Relaxed structures from a DFT study of CH3CHCH2 adsorbed on Al-terminated Al3Ti(110)

They can include metastable forms and reference structures, such as a clean host or a free molecule. Learned potentials proposed many of the starting structures, and made any amorphous part.

A slab (Al66C3H6Ti18), relaxed in rev-vdW-DF2 with the first 48 atoms held:
93
Lattice="10.842 0 0 -2.7105 12.9145 0 0 0 25" pbc="T T F"
Al 1.355 2.152 6
Al 4.066 2.152 6
Al 6.776 2.152 6
Al 9.487 2.152 6
Al -1.355 6.457 6
Al 1.355 6.457 6
Al 4.066 6.457 6
Al 6.776 6.457 6
Al -1.355 10.762 6
Al 1.355 10.762 6
Al 4.066 10.762 6
Al 6.776 10.762 6
Al 0 0 7.355
Ti 2.711 0 7.355
Al 5.421 0 7.355
Ti 8.132 0 7.355
Ti 0 4.305 7.355
Al 2.71 4.305 7.355
Ti 5.421 4.305 7.355
Al 8.132 4.305 7.355
Al 0 8.61 7.355
Ti 2.711 8.61 7.355
Al 5.421 8.61 7.355
Ti 8.131 8.61 7.355
Al 1.355 2.152 8.71
Al 4.066 2.152 8.71
Al 6.776 2.152 8.71
Al 9.487 2.152 8.71
Al -1.355 6.457 8.71
Al 1.355 6.457 8.71
Al 4.066 6.457 8.71
Al 6.776 6.457 8.71
Al -1.355 10.762 8.71
Al 1.355 10.762 8.71
Al 4.066 10.762 8.71
Al 6.776 10.762 8.71
Ti 0 0 10.066
Al 2.711 0 10.066
Ti 5.421 0 10.066
Al 8.132 0 10.066
Al 0 4.305 10.066
Ti 2.71 4.305 10.066
Al 5.421 4.305 10.066
Ti 8.132 4.305 10.066
Ti 0 8.61 10.066
Al 2.711 8.61 10.066
Ti 5.421 8.61 10.066
Al 8.131 8.61 10.066
Al 1.359 2.148 11.4
Al 6.777 2.148 11.409
Al 9.499 2.141 11.408
Al 4.064 2.155 11.397
Al 6.77 6.445 11.403
Al 1.349 6.459 11.405
Al 4.055 6.451 11.406
Al 9.484 6.456 11.402
Al 1.345 10.785 11.432
Al 4.063 10.764 11.386
Al 6.781 10.764 11.38
Al -1.345 10.774 11.517
Ti 8.08 8.575 12.744
Ti -0.004 4.311 12.783
Ti 5.42 4.304 12.779
Ti 2.698 8.614 12.775
Ti 5.436 12.913 12.77
Ti 2.747 0.005 12.858
Al 5.459 0.02 12.901
Al 2.706 4.319 12.95
Al 5.387 8.577 12.932
Al -0.024 8.65 12.918
Al 8.13 4.312 12.97
Al -2.691 12.85 13.006
Al 1.346 2.174 14.042
Al 4.096 2.197 14.035
Al 6.685 10.724 14.015
Al 4.083 10.755 14.028
Al 6.792 2.16 14.067
Al 9.494 2.156 14.059
Al 1.34 6.468 14.059
Al 4.048 6.463 14.065
Al 6.757 6.458 14.057
Al 9.465 6.479 14.056
Al 1.459 10.713 14.095
Al -1.58 10.489 14.299
H 0.007 12.797 15.062
C 0.437 11.821 15.438
C -0.719 11.008 16.027
H 1.194 12.181 16.17
H -0.335 10.085 16.499
H -2.018 12.682 16.565
C -1.568 11.787 17.031
H 8.449 11.176 17.432
H -0.961 12.136 17.887

A slab (Al66C3H6Ti18), relaxed in rev-vdW-DF2 with the first 48 atoms held:
93
Lattice="10.842 0 0 -2.7105 12.9145 0 0 0 25" pbc="T T F"
Al 1.355 2.152 6
Al 4.066 2.152 6
Al 6.776 2.152 6
Al 9.487 2.152 6
Al -1.355 6.457 6
Al 1.355 6.457 6
Al 4.066 6.457 6
Al 6.776 6.457 6
Al -1.355 10.762 6
Al 1.355 10.762 6
Al 4.066 10.762 6
Al 6.776 10.762 6
Al 0 0 7.355
Ti 2.711 0 7.355
Al 5.421 0 7.355
Ti 8.132 0 7.355
Ti 0 4.305 7.355
Al 2.71 4.305 7.355
Ti 5.421 4.305 7.355
Al 8.132 4.305 7.355
Al 0 8.61 7.355
Ti 2.711 8.61 7.355
Al 5.421 8.61 7.355
Ti 8.131 8.61 7.355
Al 1.355 2.152 8.71
Al 4.066 2.152 8.71
Al 6.776 2.152 8.71
Al 9.487 2.152 8.71
Al -1.355 6.457 8.71
Al 1.355 6.457 8.71
Al 4.066 6.457 8.71
Al 6.776 6.457 8.71
Al -1.355 10.762 8.71
Al 1.355 10.762 8.71
Al 4.066 10.762 8.71
Al 6.776 10.762 8.71
Ti 0 0 10.066
Al 2.711 0 10.066
Ti 5.421 0 10.066
Al 8.132 0 10.066
Al 0 4.305 10.066
Ti 2.71 4.305 10.066
Al 5.421 4.305 10.066
Ti 8.132 4.305 10.066
Ti 0 8.61 10.066
Al 2.711 8.61 10.066
Ti 5.421 8.61 10.066
Al 8.131 8.61 10.066
Al 1.354 2.153 11.409
Al 4.065 2.152 11.409
Al 6.775 2.151 11.408
Al 9.487 2.152 11.41
Al 1.355 6.456 11.409
Al 4.068 6.459 11.39
Al 6.776 6.458 11.406
Al 9.484 6.455 11.39
Al -1.355 10.763 11.409
Al 1.355 10.761 11.41
Al 4.065 10.762 11.41
Al 6.777 10.764 11.408
Ti 2.71 0.001 12.781
Ti 8.131 0 12.785
Ti -0.005 4.309 12.778
Ti 5.42 4.305 12.779
Ti 2.713 8.601 12.783
Ti 8.131 8.611 12.777
Al -0.001 0.003 12.96
Al 2.705 4.317 12.977
Al 8.127 4.295 12.954
Al 0.005 8.593 12.986
Al 5.424 8.62 12.952
Al 2.71 12.913 12.962
Al 9.47 6.448 14.02
Al 4.081 6.469 14.02
Al 1.353 2.155 14.06
Al 4.063 2.15 14.062
Al 6.774 2.151 14.062
Al 9.488 2.156 14.063
Al 1.351 6.448 14.138
Al 6.776 6.458 14.056
Al -1.353 10.768 14.058
Al 1.356 10.761 14.059
Al 4.062 10.758 14.064
Al 6.777 10.763 14.063
H 0.072 8.803 16.438
H 2.306 5.26 16.537
C 1.384 5.828 16.688
H 0.463 5.248 16.788
H 2.349 7.702 16.786
C 1.396 7.167 16.87
H -0.724 7.396 17.207
C 0.197 7.995 17.181
H 0.321 8.489 18.159

A slab (Al66C3H6Ti18), relaxed in rev-vdW-DF2 with the first 48 atoms held:
93
Lattice="10.842 0 0 -2.7105 12.9145 0 0 0 25" pbc="T T F"
Al 1.355 2.152 6
Al 4.066 2.152 6
Al 6.776 2.152 6
Al 9.487 2.152 6
Al -1.355 6.457 6
Al 1.355 6.457 6
Al 4.066 6.457 6
Al 6.776 6.457 6
Al -1.355 10.762 6
Al 1.355 10.762 6
Al 4.066 10.762 6
Al 6.776 10.762 6
Al 0 0 7.355
Ti 2.711 0 7.355
Al 5.421 0 7.355
Ti 8.132 0 7.355
Ti 0 4.305 7.355
Al 2.71 4.305 7.355
Ti 5.421 4.305 7.355
Al 8.132 4.305 7.355
Al 0 8.61 7.355
Ti 2.711 8.61 7.355
Al 5.421 8.61 7.355
Ti 8.131 8.61 7.355
Al 1.355 2.152 8.71
Al 4.066 2.152 8.71
Al 6.776 2.152 8.71
Al 9.487 2.152 8.71
Al -1.355 6.457 8.71
Al 1.355 6.457 8.71
Al 4.066 6.457 8.71
Al 6.776 6.457 8.71
Al -1.355 10.762 8.71
Al 1.355 10.762 8.71
Al 4.066 10.762 8.71
Al 6.776 10.762 8.71
Ti 0 0 10.066
Al 2.711 0 10.066
Ti 5.421 0 10.066
Al 8.132 0 10.066
Al 0 4.305 10.066
Ti 2.71 4.305 10.066
Al 5.421 4.305 10.066
Ti 8.132 4.305 10.066
Ti 0 8.61 10.066
Al 2.711 8.61 10.066
Ti 5.421 8.61 10.066
Al 8.131 8.61 10.066
Al 1.364 2.13 11.431
Al 6.771 2.149 11.378
Al 9.488 2.151 11.386
Al -1.345 6.464 11.406
Al 1.361 6.455 11.403
Al 4.068 6.459 11.403
Al 6.782 6.468 11.404
Al -1.354 10.76 11.398
Al 1.351 10.767 11.402
Al 4.054 10.774 11.408
Al 6.775 10.767 11.409
Al 4.054 2.14 11.513
Ti 5.469 4.337 12.747
Ti 8.116 0.002 12.769
Ti 0.01 4.301 12.772
Ti 2.712 8.604 12.783
Ti 8.131 8.61 12.78
Al 2.732 4.26 12.922
Al 8.163 4.339 12.931
Ti -0.037 12.913 12.862
Al 8.092 12.896 12.901
Al 5.402 0.06 12.999
Al 0.003 8.597 12.95
Al 5.42 8.6 12.971
Al 6.868 2.191 14.011
Al 9.467 2.16 14.027
Al -1.388 10.717 14.035
Al 1.363 10.74 14.045
Al 1.248 2.208 14.095
Al 1.369 6.449 14.056
Al 4.084 6.431 14.058
Al -1.339 6.452 14.065
Al 6.792 6.455 14.058
Al 4.056 10.757 14.059
Al 6.758 10.754 14.067
Al 4.289 2.398 14.287
H 2.66 0.101 15.064
C 2.264 1.089 15.442
C 3.433 1.887 16.022
H 1.499 0.76 16.181
H 2.354 3.763 16.358
H 4.115 1.223 16.591
C 2.988 3.044 16.91
H 3.846 3.606 17.309
H 2.39 2.687 17.77

A slab (Al66C3H6Ti18), relaxed in rev-vdW-DF2 with the first 48 atoms held:
93
Lattice="10.842 0 0 -2.7105 12.9145 0 0 0 25" pbc="T T F"
Al 1.355 2.152 6
Al 4.066 2.152 6
Al 6.776 2.152 6
Al 9.487 2.152 6
Al -1.355 6.457 6
Al 1.355 6.457 6
Al 4.066 6.457 6
Al 6.776 6.457 6
Al -1.355 10.762 6
Al 1.355 10.762 6
Al 4.066 10.762 6
Al 6.776 10.762 6
Al 0 0 7.355
Ti 2.711 0 7.355
Al 5.421 0 7.355
Ti 8.132 0 7.355
Ti 0 4.305 7.355
Al 2.71 4.305 7.355
Ti 5.421 4.305 7.355
Al 8.132 4.305 7.355
Al 0 8.61 7.355
Ti 2.711 8.61 7.355
Al 5.421 8.61 7.355
Ti 8.131 8.61 7.355
Al 1.355 2.152 8.71
Al 4.066 2.152 8.71
Al 6.776 2.152 8.71
Al 9.487 2.152 8.71
Al -1.355 6.457 8.71
Al 1.355 6.457 8.71
Al 4.066 6.457 8.71
Al 6.776 6.457 8.71
Al -1.355 10.762 8.71
Al 1.355 10.762 8.71
Al 4.066 10.762 8.71
Al 6.776 10.762 8.71
Ti 0 0 10.066
Al 2.711 0 10.066
Ti 5.421 0 10.066
Al 8.132 0 10.066
Al 0 4.305 10.066
Ti 2.71 4.305 10.066
Al 5.421 4.305 10.066
Ti 8.132 4.305 10.066
Ti 0 8.61 10.066
Al 2.711 8.61 10.066
Ti 5.421 8.61 10.066
Al 8.131 8.61 10.066
Al 1.353 2.151 11.393
Al 4.066 2.153 11.407
Al 6.778 2.154 11.392
Al 9.486 2.153 11.408
Al -1.353 6.459 11.408
Al 1.356 6.458 11.409
Al 4.067 6.457 11.407
Al 6.776 6.458 11.409
Al -1.355 10.762 11.409
Al 1.354 10.763 11.409
Al 4.066 10.763 11.41
Al 6.775 10.761 11.408
Ti 2.707 0.003 12.774
Ti 8.131 0 12.779
Ti 0.004 4.306 12.781
Ti 5.426 4.302 12.779
Ti 2.711 8.611 12.781
Ti 8.132 8.61 12.785
Al 5.416 0.008 12.978
Al 2.72 4.294 12.987
Al 8.137 4.316 12.956
Al 0 8.613 12.96
Al 5.422 8.611 12.961
Al 8.129 12.905 12.954
Al 1.349 2.14 14.025
Al 6.79 2.163 14.023
Al 4.071 2.148 14.126
Al 9.49 2.153 14.059
Al -1.352 6.46 14.063
Al 1.358 6.464 14.06
Al 4.07 6.458 14.056
Al 6.776 6.457 14.062
Al -1.353 10.766 14.062
Al 1.353 10.765 14.061
Al 4.065 10.761 14.063
Al 6.775 10.763 14.062
H 2.919 4.57 16.489
H 4.42 0.676 16.633
C 4.519 1.753 16.79
H 2.445 2.091 16.902
H 5.531 2.15 16.9
C 3.441 2.545 16.968
C 3.488 4.007 17.251
H 4.519 4.388 17.266
H 3.013 4.227 18.221

A slab (Al66C3H6Ti18), relaxed in rev-vdW-DF2 with the first 48 atoms held:
93
Lattice="10.842 0 0 -2.7105 12.9145 0 0 0 25" pbc="T T F"
Al 1.355 2.152 6
Al 4.066 2.152 6
Al 6.776 2.152 6
Al 9.487 2.152 6
Al -1.355 6.457 6
Al 1.355 6.457 6
Al 4.066 6.457 6
Al 6.776 6.457 6
Al -1.355 10.762 6
Al 1.355 10.762 6
Al 4.066 10.762 6
Al 6.776 10.762 6
Al 0 0 7.355
Ti 2.711 0 7.355
Al 5.421 0 7.355
Ti 8.132 0 7.355
Ti 0 4.305 7.355
Al 2.71 4.305 7.355
Ti 5.421 4.305 7.355
Al 8.132 4.305 7.355
Al 0 8.61 7.355
Ti 2.711 8.61 7.355
Al 5.421 8.61 7.355
Ti 8.131 8.61 7.355
Al 1.355 2.152 8.71
Al 4.066 2.152 8.71
Al 6.776 2.152 8.71
Al 9.487 2.152 8.71
Al -1.355 6.457 8.71
Al 1.355 6.457 8.71
Al 4.066 6.457 8.71
Al 6.776 6.457 8.71
Al -1.355 10.762 8.71
Al 1.355 10.762 8.71
Al 4.066 10.762 8.71
Al 6.776 10.762 8.71
Ti 0 0 10.066
Al 2.711 0 10.066
Ti 5.421 0 10.066
Al 8.132 0 10.066
Al 0 4.305 10.066
Ti 2.71 4.305 10.066
Al 5.421 4.305 10.066
Ti 8.132 4.305 10.066
Ti 0 8.61 10.066
Al 2.711 8.61 10.066
Ti 5.421 8.61 10.066
Al 8.131 8.61 10.066
Al 1.354 2.151 11.408
Al 4.066 2.152 11.41
Al 6.775 2.153 11.409
Al 9.486 2.152 11.409
Al -1.353 6.459 11.39
Al 1.355 6.458 11.406
Al 4.063 6.455 11.391
Al 6.776 6.456 11.409
Al -1.356 10.762 11.41
Al 1.356 10.764 11.408
Al 4.066 10.763 11.409
Al 6.777 10.761 11.41
Ti 2.71 0 12.785
Ti 8.131 0.001 12.781
Ti -0.001 4.304 12.779
Ti 5.416 4.309 12.778
Ti 2.711 8.611 12.777
Ti 8.134 8.601 12.783
Al 5.42 0.003 12.96
Al 2.706 4.295 12.954
Al 8.127 4.317 12.976
Al 0.003 8.62 12.952
Al 5.426 8.594 12.988
Al -2.711 12.913 12.962
Al 4.05 6.449 14.021
Al -1.339 6.469 14.019
Al 9.485 2.15 14.062
Al 1.353 2.151 14.063
Al 4.068 2.156 14.063
Al 6.774 2.155 14.06
Al 6.773 6.447 14.136
Al 1.356 6.458 14.056
Al -1.359 10.758 14.064
Al 1.356 10.763 14.062
Al 4.068 10.768 14.059
Al 6.778 10.761 14.059
H 7.723 5.252 16.545
H 5.546 8.832 16.455
C 6.809 5.832 16.696
H 5.882 5.264 16.799
H 7.801 7.692 16.793
C 6.84 7.171 16.878
H 4.723 7.434 17.213
C 5.655 8.017 17.193
H 5.786 8.502 18.175
